Relaxed structures from a DFT study of Cr on Co's site in Co (P63/mmc)

They can include metastable forms and reference structures, such as a clean host or a free molecule. Learned potentials proposed many of the starting structures, and made any amorphous part.

A periodic cell (Co95Cr, net moment 156.6 μB), relaxed in RPBE:
96
Lattice="10.0649 0 0 -5.0325 8.7165 0 0 0 12.2159" pbc="T T T"
Cr 0.003 1.454 1.013
Co 2.532 1.45 1.013
Co 5.036 1.454 1.013
Co 7.54 1.45 1.013
Co -1.258 3.646 1.013
Co 1.265 3.646 1.013
Co 3.779 3.634 1.013
Co 6.293 3.634 1.013
Co -2.512 5.812 1.013
Co 0.003 5.815 1.013
Co 2.52 5.812 1.013
Co 5.036 5.811 1.013
Co -3.761 7.982 1.013
Co -1.252 7.99 1.013
Co 1.259 7.99 1.013
Co 3.768 7.982 1.013
Co 3.78 0.728 3.049
Co 6.292 0.728 3.049
Co 2.517 2.905 3.044
Co 5.036 2.907 3.048
Co 7.555 2.905 3.044
Co -1.255 5.088 3.049
Co 1.262 5.087 3.048
Co 3.778 5.086 3.048
Co 6.294 5.086 3.048
Co -2.512 7.264 3.049
Co 2.519 7.264 3.048
Co 5.036 7.268 3.044
Co 1.27 0.723 3.05
Co 8.802 0.723 3.051
Co 0.003 2.917 3.051
Co 0.004 7.265 3.05
Co 0.004 1.454 5.088
Co 2.52 1.455 5.083
Co 5.036 1.453 5.085
Co 7.552 1.455 5.082
Co -1.256 3.633 5.082
Co 1.263 3.633 5.082
Co 3.778 3.633 5.084
Co 6.294 3.633 5.084
Co -2.512 5.813 5.085
Co 0.004 5.812 5.085
Co 2.519 5.813 5.085
Co 5.036 5.812 5.084
Co -3.772 7.991 5.082
Co -1.255 7.991 5.085
Co 1.262 7.992 5.085
Co 3.779 7.991 5.082
Co 1.262 0.727 7.12
Co 3.777 0.728 7.12
Co 6.295 0.728 7.12
Co 8.81 0.727 7.121
Co 0.004 2.907 7.121
Co 2.52 2.907 7.12
Co 5.036 2.907 7.12
Co 7.552 2.907 7.121
Co -1.254 5.085 7.121
Co 1.261 5.085 7.121
Co 3.778 5.086 7.12
Co 6.294 5.086 7.121
Co -2.513 7.266 7.121
Co 0.004 7.265 7.12
Co 2.521 7.266 7.121
Co 5.036 7.265 7.121
Co 0.004 1.454 9.154
Co 2.52 1.455 9.159
Co 5.036 1.453 9.157
Co 7.552 1.455 9.159
Co -1.256 3.632 9.159
Co 1.263 3.632 9.159
Co 3.778 3.633 9.158
Co 6.294 3.633 9.158
Co -2.512 5.813 9.156
Co 0.004 5.812 9.156
Co 2.519 5.813 9.157
Co 5.036 5.812 9.158
Co -3.772 7.991 9.159
Co -1.255 7.991 9.156
Co 1.262 7.992 9.156
Co 3.779 7.991 9.159
Co 1.27 0.723 11.191
Co 3.78 0.728 11.192
Co 6.292 0.728 11.193
Co 8.802 0.723 11.192
Co 0.003 2.917 11.191
Co 2.517 2.905 11.197
Co 5.036 2.907 11.193
Co 7.555 2.905 11.197
Co -1.255 5.087 11.193
Co 1.262 5.087 11.193
Co 3.778 5.086 11.193
Co 6.294 5.086 11.194
Co -2.512 7.264 11.193
Co 0.004 7.265 11.191
Co 2.519 7.263 11.193
Co 5.036 7.268 11.197

A periodic cell (Co95Cr, net moment 151.8 μB), relaxed in RPBE:
96
Lattice="10.0649 0 0 -5.0325 8.7165 0 0 0 12.2159" pbc="T T T"
Co 2.528 1.45 1.018
Co 7.537 1.45 1.018
Cr 0 1.453 1.018
Co 5.032 1.452 1.018
Co -1.261 3.644 1.018
Co 1.261 3.644 1.018
Co 3.775 3.632 1.018
Co 6.29 3.632 1.018
Co -2.516 5.811 1.018
Co 0 5.813 1.018
Co 2.516 5.811 1.018
Co 5.032 5.81 1.018
Co -3.766 7.981 1.018
Co -1.256 7.989 1.018
Co 1.256 7.989 1.018
Co 3.766 7.981 1.018
Co 1.267 0.721 3.056
Co 3.776 0.727 3.054
Co 6.289 0.727 3.054
Co 8.798 0.721 3.056
Co 0 2.916 3.056
Co 2.513 2.904 3.05
Co 5.032 2.906 3.054
Co 7.552 2.904 3.05
Co -1.259 5.086 3.054
Co 1.259 5.086 3.054
Co 3.774 5.085 3.054
Co 6.291 5.085 3.054
Co -2.516 7.262 3.054
Co 0 7.264 3.055
Co 2.516 7.262 3.054
Co 5.032 7.267 3.05
Co 0 1.453 5.091
Co 2.517 1.454 5.088
Co 5.032 1.452 5.09
Co 7.548 1.454 5.088
Co -1.259 3.632 5.088
Co 1.259 3.632 5.088
Co 3.775 3.632 5.089
Co 6.29 3.632 5.089
Co -2.515 5.811 5.09
Co 0 5.811 5.09
Co 2.515 5.811 5.09
Co 5.032 5.811 5.089
Co -3.775 7.989 5.088
Co -1.258 7.99 5.09
Co 1.258 7.99 5.09
Co 3.775 7.989 5.088
Co 1.258 0.727 7.126
Co 3.773 0.727 7.126
Co 6.292 0.727 7.126
Co 8.807 0.727 7.126
Co 0 2.905 7.126
Co 2.516 2.906 7.126
Co 5.032 2.906 7.126
Co 7.549 2.906 7.126
Co -1.258 5.084 7.126
Co 1.258 5.084 7.126
Co 3.775 5.084 7.126
Co 6.29 5.084 7.126
Co -2.517 7.265 7.126
Co 0 7.264 7.126
Co 2.517 7.265 7.126
Co 5.032 7.264 7.126
Co 0 1.453 9.161
Co 2.517 1.454 9.164
Co 5.032 1.452 9.161
Co 7.548 1.454 9.164
Co -1.259 3.632 9.164
Co 1.259 3.632 9.164
Co 3.775 3.632 9.163
Co 6.29 3.632 9.163
Co -2.515 5.811 9.161
Co 0 5.811 9.161
Co 2.515 5.811 9.161
Co 5.032 5.811 9.163
Co -3.775 7.989 9.164
Co -1.258 7.99 9.161
Co 1.258 7.99 9.161
Co 3.775 7.989 9.164
Co 1.267 0.721 11.195
Co 3.776 0.727 11.198
Co 6.289 0.727 11.198
Co 8.798 0.721 11.195
Co 0 2.916 11.195
Co 2.513 2.904 11.202
Co 5.032 2.906 11.198
Co 7.552 2.904 11.202
Co -1.259 5.086 11.198
Co 1.259 5.086 11.198
Co 3.774 5.085 11.198
Co 6.291 5.085 11.198
Co -2.516 7.262 11.198
Co 0 7.264 11.197
Co 2.516 7.262 11.198
Co 5.032 7.267 11.202

A periodic cell (Co95Cr, net moment 145.1 μB), relaxed in PBEsol:
96
Lattice="9.825 0 0 -4.9125 8.5087 0 0 0 11.9028" pbc="T T T"
Cr 0 1.418 0.992
Co 2.462 1.418 0.992
Co 4.912 1.417 0.992
Co 7.363 1.418 0.992
Co 3.684 3.545 0.992
Co 6.141 3.545 0.992
Co -1.231 3.551 0.992
Co 1.231 3.551 0.992
Co -2.455 5.673 0.992
Co 0 5.673 0.992
Co 2.455 5.673 0.992
Co 4.912 5.672 0.992
Co -3.681 7.795 0.992
Co -1.227 7.799 0.992
Co 1.227 7.799 0.992
Co 3.681 7.795 0.992
Co 1.233 0.706 2.972
Co 3.685 0.71 2.975
Co 6.14 0.71 2.975
Co 8.592 0.706 2.972
Co 0 2.842 2.972
Co 2.453 2.834 2.971
Co 4.912 2.836 2.975
Co 7.372 2.834 2.971
Co -1.229 4.964 2.975
Co 1.229 4.964 2.975
Co 3.684 4.963 2.975
Co 6.141 4.963 2.975
Co -2.456 7.09 2.975
Co 0 7.091 2.976
Co 2.456 7.09 2.975
Co 4.912 7.095 2.971
Co 0 1.418 4.955
Co 2.456 1.419 4.958
Co 4.912 1.418 4.959
Co 7.369 1.419 4.958
Co -1.228 3.545 4.958
Co 1.228 3.545 4.958
Co 3.684 3.545 4.958
Co 6.141 3.545 4.958
Co -2.456 5.673 4.959
Co 0 5.672 4.959
Co 2.456 5.673 4.959
Co 4.912 5.673 4.958
Co -3.685 7.8 4.958
Co -1.228 7.8 4.959
Co 1.228 7.8 4.959
Co 3.685 7.8 4.958
Co 1.227 0.71 6.943
Co 3.683 0.71 6.943
Co 6.142 0.71 6.943
Co 8.598 0.71 6.943
Co 0 2.835 6.943
Co 2.456 2.836 6.943
Co 4.912 2.837 6.943
Co 7.369 2.836 6.943
Co -1.228 4.962 6.943
Co 1.228 4.962 6.943
Co 3.685 4.963 6.943
Co 6.14 4.963 6.943
Co -2.457 7.091 6.943
Co 0 7.091 6.943
Co 2.457 7.091 6.943
Co 4.912 7.091 6.943
Co 0 1.418 8.932
Co 2.456 1.419 8.929
Co 4.912 1.418 8.927
Co 7.369 1.419 8.929
Co -1.228 3.545 8.929
Co 1.228 3.545 8.929
Co 3.684 3.545 8.929
Co 6.141 3.545 8.929
Co -2.456 5.673 8.927
Co 0 5.672 8.928
Co 2.456 5.673 8.927
Co 4.912 5.673 8.929
Co -3.685 7.8 8.929
Co -1.228 7.8 8.928
Co 1.228 7.8 8.928
Co 3.685 7.8 8.929
Co 1.233 0.706 10.914
Co 3.685 0.71 10.912
Co 6.14 0.71 10.912
Co 8.592 0.706 10.914
Co 0 2.842 10.914
Co 2.453 2.834 10.916
Co 4.912 2.836 10.911
Co 7.372 2.834 10.916
Co -1.229 4.964 10.912
Co 1.229 4.964 10.912
Co 3.684 4.963 10.911
Co 6.141 4.963 10.911
Co -2.456 7.09 10.912
Co 0 7.091 10.911
Co 2.456 7.09 10.912
Co 4.912 7.095 10.916
